Relaxed structures: P-6m2 TaN(10-10) on P6222 CrSi2(10-10)

10 cells of TaN(10-10) on 3 of CrSi2(10-10), with [1-216] along [0001]; the film is strained by +0.3% and −2.5% in the plane and +0.5% along its normal. The learned potential PET-MAD placed the film on the substrate, for up to three pairs of terminations. DFT then relaxed up to 6 Å on each side of the interface, with the rest of the substrate held and the rest of the film rigid, and the same atoms of each slab alone.

The interface (54 Cr, 50 N, 108 Si and 50 Ta atoms), relaxed in r2SCAN+rVV10:
262
Lattice="0 6.3101 0 -13.0823 0 0 0 0 48" pbc="T T F"
Cr -11.972 0.028 6.582
Cr -7.612 0.028 6.582
Cr -3.251 0.028 6.582
Si -10.937 2.088 6.99
Si -6.576 2.088 6.99
Si -2.215 2.088 6.99
Si -9.769 0.008 7.529
Si -5.408 0.008 7.529
Si -1.047 0.008 7.529
Si -12.19 4.188 7.488
Si -7.829 4.188 7.488
Si -3.469 4.188 7.488
Cr -8.744 2.137 8.344
Cr -4.384 2.137 8.344
Cr -0.023 2.137 8.344
Si -11.957 6.266 8.887
Si -7.596 6.266 8.887
Si -3.236 6.266 8.887
Si -9.841 4.228 8.962
Si -5.481 4.228 8.962
Si -1.12 4.228 8.962
Si -10.911 2.101 9.502
Si -6.55 2.101 9.502
Si -2.189 2.101 9.502
Cr -11.994 4.21 10.236
Cr -7.633 4.21 10.236
Cr -3.273 4.21 10.236
Cr -9.805 6.309 10.217
Cr -5.445 6.309 10.217
Cr -1.084 6.309 10.217
Si -8.727 2.105 10.812
Si -4.366 2.105 10.812
Si -0.005 2.105 10.812
Si -11.998 0.006 11.436
Si -7.638 0.006 11.436
Si -3.277 0.006 11.436
Si -9.803 4.206 11.458
Si -5.443 4.206 11.458
Si -1.082 4.206 11.458
Cr -10.902 2.103 12.086
Cr -6.541 2.103 12.086
Cr -2.18 2.103 12.086
Si -9.809 0 12.714
Si -5.448 0 12.714
Si -1.087 0 12.714
Si -11.995 4.207 12.714
Si -7.635 4.207 12.714
Si -3.274 4.207 12.714
Si -8.722 2.103 13.341
Si -4.361 2.103 13.341
Si 0 2.103 13.341
Cr -11.992 0 13.974
Cr -7.631 0 13.974
Cr -3.271 0 13.974
Cr -9.812 4.207 13.974
Cr -5.451 4.207 13.974
Cr -1.09 4.207 13.974
Si -10.902 2.103 14.608
Si -6.541 2.103 14.608
Si -2.18 2.103 14.608
Si -9.815 0 15.235
Si -5.454 0 15.235
Si -1.093 0 15.235
Si -11.989 4.207 15.235
Si -7.628 4.207 15.235
Si -3.267 4.207 15.235
Cr -8.722 2.103 15.863
Cr -4.361 2.103 15.863
Cr 0 2.103 15.863
Si -11.989 0 16.49
Si -7.628 0 16.49
Si -3.267 0 16.49
Si -9.815 4.207 16.49
Si -5.454 4.207 16.49
Si -1.093 4.207 16.49
Si -10.902 2.103 17.118
Si -6.541 2.103 17.118
Si -2.18 2.103 17.118
Cr -9.812 0 17.751
Cr -5.451 0 17.751
Cr -1.09 0 17.751
Cr -11.992 4.207 17.751
Cr -7.631 4.207 17.751
Cr -3.271 4.207 17.751
Si -8.722 2.103 18.384
Si -4.361 2.103 18.384
Si 0 2.103 18.384
Si -11.995 0 19.012
Si -7.635 0 19.012
Si -3.274 0 19.012
Si -9.809 4.207 19.012
Si -5.448 4.207 19.012
Si -1.087 4.207 19.012
Cr -10.902 2.103 19.639
Cr -6.541 2.103 19.639
Cr -2.18 2.103 19.639
Si -9.809 0 20.267
Si -5.448 0 20.267
Si -1.087 0 20.267
Si -11.995 4.207 20.267
Si -7.635 4.207 20.267
Si -3.274 4.207 20.267
Si -8.722 2.103 20.894
Si -4.361 2.103 20.894
Si 0 2.103 20.894
Cr -11.992 0 21.528
Cr -7.631 0 21.528
Cr -3.271 0 21.528
Cr -9.812 4.207 21.528
Cr -5.451 4.207 21.528
Cr -1.09 4.207 21.528
Si -10.902 2.103 22.161
Si -6.541 2.103 22.161
Si -2.18 2.103 22.161
Si -9.815 0 22.788
Si -5.454 0 22.788
Si -1.093 0 22.788
Si -11.989 4.207 22.788
Si -7.628 4.207 22.788
Si -3.267 4.207 22.788
Cr -8.72 2.11 23.414
Cr -4.358 2.113 23.398
Cr -0.002 2.107 23.412
Si -3.265 0.006 24.026
Si -5.46 4.202 24.035
Si -1.085 4.199 24.047
Si -9.813 4.194 24.078
Si -11.989 6.307 24.071
Si -7.636 6.307 24.056
Si -10.896 2.09 24.681
Si -6.561 2.092 24.657
Si -2.17 2.108 24.675
Cr -1.091 0.001 25.283
Cr -11.983 4.177 25.314
Cr -7.64 4.199 25.317
Cr -3.262 4.217 25.292
Cr -9.815 6.293 25.275
Cr -5.443 6.307 25.264
Si -4.351 2.134 25.901
Si -0.024 2.063 26.03
Si -8.749 2.127 26.055
Si -3.318 0.015 26.49
Si -5.458 4.222 26.535
Si -1.059 4.21 26.566
Si -11.917 6.222 26.619
Si -7.724 6.279 26.612
Si -9.815 4.34 26.705
Cr -6.443 2.046 27.064
Cr -10.986 2.043 27.232
Cr -2.251 2.107 27.171
Si -1.275 0.012 27.806
Si -5.476 6.307 27.8
Si -7.665 3.922 27.918
Si -3.255 4.294 27.932
Si -12.005 4.09 27.955
Si -4.394 2.218 28.448
Si -9.885 0.457 28.639
Si -0.367 2.11 28.724
Si -7.861 1.626 28.772
Cr -9.894 3.148 28.822
Cr -5.527 4.24 28.901
Cr -1.031 4.363 28.922
N -4.761 2.66 30.339
N -10.02 0.129 30.426
N -0.755 1.42 30.449
N -7.365 1.359 30.463
N -11.215 2.674 30.535
N -8.778 3.906 30.534
N -12.693 5.169 30.506
N -3.449 0.16 30.606
N -2.085 3.933 30.572
N -6.05 5.152 30.594
Ta -5.379 0.734 31.212
Ta -11.959 0.76 31.21
Ta -2.767 2.025 31.209
Ta -6.726 3.286 31.227
Ta -10.677 4.536 31.228
Ta -4.066 4.574 31.222
Ta -8.033 5.774 31.211
Ta -1.494 5.826 31.228
Ta -9.351 2.026 31.275
Ta -0.163 3.312 31.277
N -8.668 0.741 32.928
N -2.135 0.785 32.946
N -12.59 2.016 32.947
N -6.053 2.013 32.901
N -3.444 3.286 32.913
N -7.378 4.543 32.931
N -11.303 5.82 32.928
N -4.754 5.813 32.948
N -9.989 3.286 32.967
N -0.83 4.558 32.973
Ta -6.715 0.125 33.783
Ta -0.17 0.138 33.792
Ta -10.644 1.388 33.796
Ta -4.093 1.398 33.785
Ta -8.025 2.648 33.797
Ta -1.481 2.661 33.798
Ta -11.946 3.922 33.803
Ta -5.406 3.912 33.786
Ta -9.334 5.176 33.79
Ta -2.786 5.187 33.798
N -9.984 0.132 35.495
N -3.443 0.132 35.495
N -7.368 1.394 35.495
N -0.827 1.394 35.495
N -11.293 2.656 35.495
N -4.752 2.656 35.495
N -8.676 3.918 35.495
N -2.135 3.918 35.495
N -12.601 5.18 35.495
N -6.06 5.18 35.495
Ta -11.949 0.762 36.349
Ta -5.408 0.762 36.349
Ta -9.333 2.024 36.349
Ta -2.792 2.024 36.349
Ta -6.717 3.286 36.349
Ta -0.175 3.286 36.349
Ta -10.641 4.548 36.349
Ta -4.1 4.548 36.349
Ta -8.025 5.81 36.349
Ta -1.484 5.81 36.349
N -8.679 0.761 38.037
N -2.138 0.761 38.037
N -12.604 2.023 38.037
N -6.062 2.023 38.037
N -9.987 3.285 38.037
N -3.446 3.285 38.037
N -7.371 4.548 38.037
N -0.83 4.548 38.037
N -11.295 5.81 38.037
N -4.754 5.81 38.037
Ta -6.714 0.13 38.892
Ta -0.173 0.13 38.892
Ta -10.639 1.392 38.892
Ta -4.098 1.392 38.892
Ta -8.023 2.654 38.892
Ta -1.481 2.654 38.892
Ta -11.947 3.916 38.892
Ta -5.406 3.916 38.892
Ta -9.331 5.178 38.892
Ta -2.79 5.178 38.892
N -9.982 0.131 40.578
N -3.441 0.131 40.578
N -7.366 1.393 40.578
N -0.825 1.393 40.578
N -11.29 2.655 40.578
N -4.749 2.655 40.578
N -8.674 3.917 40.578
N -2.133 3.917 40.578
N -12.599 5.179 40.578
N -6.057 5.179 40.578
Ta -11.944 0.762 41.438
Ta -5.403 0.762 41.438
Ta -9.328 2.024 41.438
Ta -2.787 2.024 41.438
Ta -6.711 3.286 41.438
Ta -0.17 3.286 41.438
Ta -10.636 4.548 41.438
Ta -4.095 4.548 41.438
Ta -8.02 5.81 41.438
Ta -1.478 5.81 41.438

The strained slab of P-6m2 TaN(10-10) alone (50 N and 50 Ta atoms), relaxed in r2SCAN+rVV10:
100
Lattice="0 6.3101 0 -13.0823 0 0 0 0 24" pbc="T T F"
N -10.064 0.209 6.569
N -3.523 0.209 6.569
N -7.448 1.471 6.569
N -0.907 1.471 6.569
N -11.373 2.733 6.569
N -4.831 2.733 6.569
N -8.756 3.995 6.569
N -2.215 3.995 6.569
N -12.681 5.257 6.569
N -6.14 5.257 6.569
Ta -12.027 0.841 7.178
Ta -5.486 0.841 7.178
Ta -9.41 2.103 7.178
Ta -2.869 2.103 7.178
Ta -6.794 3.365 7.178
Ta -0.253 3.365 7.178
Ta -10.719 4.627 7.178
Ta -4.177 4.627 7.178
Ta -8.102 5.889 7.178
Ta -1.561 5.889 7.178
N -8.757 0.841 8.938
N -2.215 0.841 8.938
N -12.681 2.103 8.938
N -6.14 2.103 8.938
N -10.065 3.365 8.938
N -3.524 3.365 8.938
N -7.448 4.627 8.938
N -0.907 4.627 8.938
N -11.373 5.889 8.938
N -4.832 5.889 8.938
Ta -6.794 0.21 9.784
Ta -0.253 0.21 9.784
Ta -10.719 1.472 9.784
Ta -4.177 1.472 9.784
Ta -8.102 2.734 9.784
Ta -1.561 2.734 9.784
Ta -12.027 3.996 9.784
Ta -5.486 3.996 9.784
Ta -9.41 5.258 9.784
Ta -2.869 5.258 9.784
N -10.063 0.21 11.492
N -3.522 0.21 11.492
N -7.447 1.472 11.492
N -0.906 1.472 11.492
N -11.372 2.734 11.492
N -4.831 2.734 11.492
N -8.755 3.996 11.492
N -2.214 3.996 11.492
N -12.68 5.258 11.492
N -6.139 5.258 11.492
Ta -12.029 0.84 12.346
Ta -5.487 0.84 12.346
Ta -9.412 2.102 12.346
Ta -2.871 2.102 12.346
Ta -6.796 3.364 12.346
Ta -0.255 3.364 12.346
Ta -10.72 4.626 12.346
Ta -4.179 4.626 12.346
Ta -8.104 5.888 12.346
Ta -1.563 5.888 12.346
N -8.758 0.839 14.033
N -2.217 0.839 14.033
N -12.683 2.101 14.033
N -6.141 2.101 14.033
N -10.066 3.363 14.033
N -3.525 3.363 14.033
N -7.45 4.625 14.033
N -0.909 4.625 14.033
N -11.374 5.887 14.033
N -4.833 5.887 14.033
Ta -6.793 0.207 14.888
Ta -0.252 0.207 14.888
Ta -10.718 1.47 14.888
Ta -4.177 1.47 14.888
Ta -8.102 2.732 14.888
Ta -1.56 2.732 14.888
Ta -12.026 3.994 14.888
Ta -5.485 3.994 14.888
Ta -9.41 5.255 14.888
Ta -2.869 5.255 14.888
N -10.061 0.208 16.575
N -3.52 0.208 16.575
N -7.445 1.47 16.575
N -0.904 1.47 16.575
N -11.369 2.732 16.575
N -4.828 2.732 16.575
N -8.753 3.994 16.575
N -2.212 3.994 16.575
N -12.678 5.256 16.575
N -6.137 5.256 16.575
Ta -12.023 0.84 17.435
Ta -5.482 0.84 17.435
Ta -9.407 2.102 17.435
Ta -2.866 2.102 17.435
Ta -6.791 3.364 17.435
Ta -0.249 3.364 17.435
Ta -10.715 4.626 17.435
Ta -4.174 4.626 17.435
Ta -8.099 5.888 17.435
Ta -1.558 5.888 17.435
